Relaxed surfaces of Si2As2AlGa (P3m1)

Miller indices refer to the conventional cell with roughly a = 3.9 Å, c = 19.4 Å. A slab's termination, or an adsorbate's site, needn't be the most stable one. Unless it was free, the lattice is the bulk crystal's, which may come from another functional.

A (11-20) slab (12 Al, 24 As, 12 Ga and 24 Si atoms), relaxed in r2SCAN+rVV10:
72
Lattice="6.8294 0 0 0 19.3841 0 0 0 23.7974" pbc="T T F"
As 2.184 5.708 6.617
As 4.491 9.025 6.622
As 6.731 2.336 6.687
As 6.789 12.307 6.658
Si 4.496 18.702 6.93
Si 2.299 15.626 7.043
Al 1.981 3.426 7.336
Al 4.277 6.726 7.303
Ga 6.598 10.004 7.317
Ga 2.043 13.254 7.43
Si 6.549 0.181 7.579
Si 4.315 16.505 7.718
Al 5.741 3.182 8.783
Al 1.21 6.467 8.752
Ga 3.528 9.723 8.794
Ga 5.824 13.017 8.842
Si 3.495 0 8.947
As 5.743 5.625 8.893
As 1.223 8.904 8.909
As 3.445 2.385 8.952
As 3.538 12.151 8.958
Si 5.857 15.428 9.032
Si 1.219 16.295 9.022
Si 1.253 18.64 9.044
As 2.303 5.673 10.841
As 4.634 8.901 10.848
As 0.014 2.406 10.86
Al 2.311 3.247 10.942
Al 4.619 6.472 10.928
Ga 0.102 9.736 10.949
As 0.107 12.163 10.869
Si 2.361 15.494 10.94
Si 4.611 16.273 10.916
Si 4.617 18.653 10.903
Si 0.049 0.02 10.95
Ga 2.386 13.056 10.96
Si 3.464 0.02 12.847
Ga 3.517 9.736 12.849
Ga 5.8 13.056 12.838
As 3.429 2.406 12.938
Al 5.725 3.247 12.855
Al 1.204 6.472 12.87
As 1.219 8.901 12.95
As 3.522 12.163 12.928
Si 5.776 15.494 12.858
Si 1.196 16.273 12.881
Si 1.203 18.653 12.895
As 5.718 5.673 12.957
As 0.031 2.385 14.845
As 0.123 12.151 14.839
Si 2.442 15.428 14.765
Si 4.634 16.295 14.776
Si 4.668 18.64 14.753
Si 0.08 0 14.85
As 2.328 5.625 14.904
As 4.638 8.904 14.888
Al 2.326 3.182 15.014
Al 4.624 6.467 15.045
Ga 0.113 9.723 15.003
Ga 2.41 13.017 14.956
Si 0.901 16.505 16.08
Si 3.134 0.181 16.218
Ga 5.458 13.254 16.368
Al 5.396 3.426 16.462
Al 0.862 6.726 16.495
Ga 3.184 10.004 16.48
Si 5.714 15.626 16.754
Si 1.081 18.702 16.868
As 3.316 2.336 17.11
As 3.374 12.307 17.139
As 5.599 5.708 17.181
As 1.076 9.025 17.176

A (01-18) slab (12 Al, 24 As, 12 Ga and 24 Si atoms), relaxed in r2SCAN+rVV10 with the first 24 atoms held:
72
Lattice="3.943 0 0 0 33.4963 0 0 0 24.0134" pbc="T T F"
Ga 1.971 14.095 10.922
Si 0 18.279 10.927
Al 1.971 2.863 11.016
As 0 7.052 11.013
Ga 1.971 8.48 10.967
As 0 12.665 10.971
Si 1.971 19.638 10.978
Si 0 23.789 11.028
As 0 1.431 11.067
Si 1.971 25.144 11.086
As 0 29.31 11.115
Al 1.971 30.737 11.071
Ga 0 11.265 12.943
As 1.971 15.45 12.947
Ga 0 16.88 12.898
Si 1.971 21.064 12.903
Al 0 0.026 13.047
As 1.971 4.216 13.043
Al 0 5.648 12.992
As 1.971 9.837 12.989
Si 0 22.423 12.954
Si 1.971 26.574 13.004
Si 0 27.929 13.062
As 1.971 32.095 13.091
As 0 6.839 6.745
As 0 1.228 6.809
As 0 29.08 6.847
As 0 23.487 6.883
Si 0 12.803 6.972
Si 0 18.319 7.013
Ga 1.971 8.054 7.421
Ga 1.971 2.44 7.48
Al 1.971 30.282 7.511
Si 1.971 13.886 7.571
Si 1.971 19.396 7.632
Al 1.971 24.677 7.563
Ga 0 5.725 8.937
Ga 0 11.328 8.896
Al 0 0.085 8.987
As 1.971 4.272 9.024
As 1.971 9.881 8.97
Si 1.971 15.658 9.021
Si 0 16.961 8.965
Al 0 27.964 9.034
Si 1.971 21.143 9.116
Si 0 22.458 9.079
As 1.971 26.52 9.13
As 1.971 32.125 9.058
As 0 18.273 14.916
Ga 1.971 19.715 14.942
Si 0 23.751 14.882
Si 1.971 25.038 14.855
Si 0 29.378 14.943
As 0 7.075 14.984
As 0 12.679 14.951
Ga 1.971 14.119 15.013
Si 1.971 30.71 15.048
As 0 1.463 15.065
Al 1.971 8.519 15.083
Al 1.971 2.925 15.171
Si 1.971 26.936 16.154
Si 0 33.001 16.348
Al 0 10.882 16.542
Ga 0 16.486 16.509
Ga 0 21.977 16.511
Al 0 5.285 16.589
Si 0 27.987 16.833
Si 1.971 31.961 17.06
As 1.971 9.695 17.233
As 1.971 15.283 17.189
As 1.971 20.784 17.199
As 1.971 4.109 17.308

A (11-21) slab (12 Al, 24 As, 12 Ga and 24 Si atoms), relaxed in r2SCAN+rVV10 with the first 28 atoms held:
72
Lattice="6.8294 0 0 3.4147 19.4841 0 0 0 25.4693" pbc="T T F"
Si 5.691 14.867 10.578
Si 7.968 15.608 10.654
Si 7.968 17.957 10.893
Si 3.415 18.69 10.967
As 6.829 1.581 11.209
Al 2.276 2.438 11.296
As 2.276 4.854 11.542
Al 4.553 5.72 11.63
As 4.553 8.134 11.875
Ga 6.829 8.993 11.963
As 6.829 11.4 12.207
Ga 2.276 12.262 12.295
Si 9.106 14.667 12.54
Si 4.553 15.409 12.615
Si 4.553 17.758 12.854
Si 6.829 18.49 12.929
As 3.415 1.382 13.17
Al 5.691 2.239 13.257
As 5.691 4.654 13.503
Al 1.138 5.52 13.591
As 7.968 7.935 13.837
Ga 3.415 8.794 13.924
As 3.415 11.2 14.169
Ga 5.691 12.063 14.257
Si 5.691 14.468 14.501
Si 7.968 15.209 14.577
Si 7.968 17.558 14.815
Si 3.415 18.291 14.89
As 6.617 1.857 7.017
As 2.103 5.255 7.337
Si 8.201 17.559 7.285
Al 1.904 2.875 7.735
As 4.383 8.623 7.656
Si 9.912 19.071 7.685
As 6.58 11.925 7.965
Al 4.202 6.242 8.076
Ga 6.502 9.54 8.406
Si 8.974 15.427 8.51
Ga 8.688 12.9 8.612
Si 4.711 18.162 9.004
Si 6.968 18.768 8.972
Si 4.317 15.914 9.09
As 3.438 1.68 9.187
Al 5.716 2.562 9.22
As 5.684 5.006 9.536
Al 1.159 5.852 9.544
As 7.971 8.301 9.876
Ga 3.429 9.191 9.878
As 3.368 11.665 10.147
Ga 5.701 12.46 10.256
As 6.876 1.18 15.132
Al 2.396 1.848 15.424
As 2.304 4.354 15.487
Al 4.587 5.222 15.684
As 4.567 7.69 15.816
Ga 6.873 8.485 15.991
As 6.9 10.921 16.093
Ga 2.295 11.938 16.32
Si 4.377 15.235 16.376
Si 8.993 14.389 16.496
Si 4.44 17.511 16.833
Si 6.761 17.885 16.77
Al 5.408 1.982 16.9
Al 7.683 5.327 17.17
As 3.392 0.77 17.456
Ga 3.137 8.674 17.504
As 5.578 4.264 17.722
Ga 5.437 11.889 17.719
Si 5.988 14.281 17.731
Si 7.667 15.82 17.922
As 7.866 7.583 18.061
As 3.321 10.941 18.381

A (0001) slab (4 Al, 8 As, 4 Ga and 8 Si atoms), relaxed in r2SCAN+rVV10 with the first 8 atoms held:
24
Lattice="3.943 0 0 0 6.8294 0 0 0 30.9053" pbc="T T F"
Si 1.971 1.138 13.361
Si 0 4.553 13.361
Si 0 0 14.097
Si 1.971 3.415 14.097
As 0 0 16.485
As 1.971 3.415 16.485
Al 0 2.276 17.346
Al 1.971 5.691 17.346
As 1.971 3.361 6.769
As 0 0.019 7.483
Ga 0 2.42 7.827
Ga 1.971 5.522 7.788
Si 0 2.288 10.27
Si 1.971 5.713 10.289
Si 1.971 1.159 10.998
Si 0 4.564 11.005
As 0 2.278 19.773
As 1.971 5.697 19.773
Al 0 4.563 20.646
Al 1.971 1.136 20.671
As 1.971 0.974 23.103
As 0 4.67 23.115
Ga 1.971 3.306 23.253
Ga 0 0.108 24.476
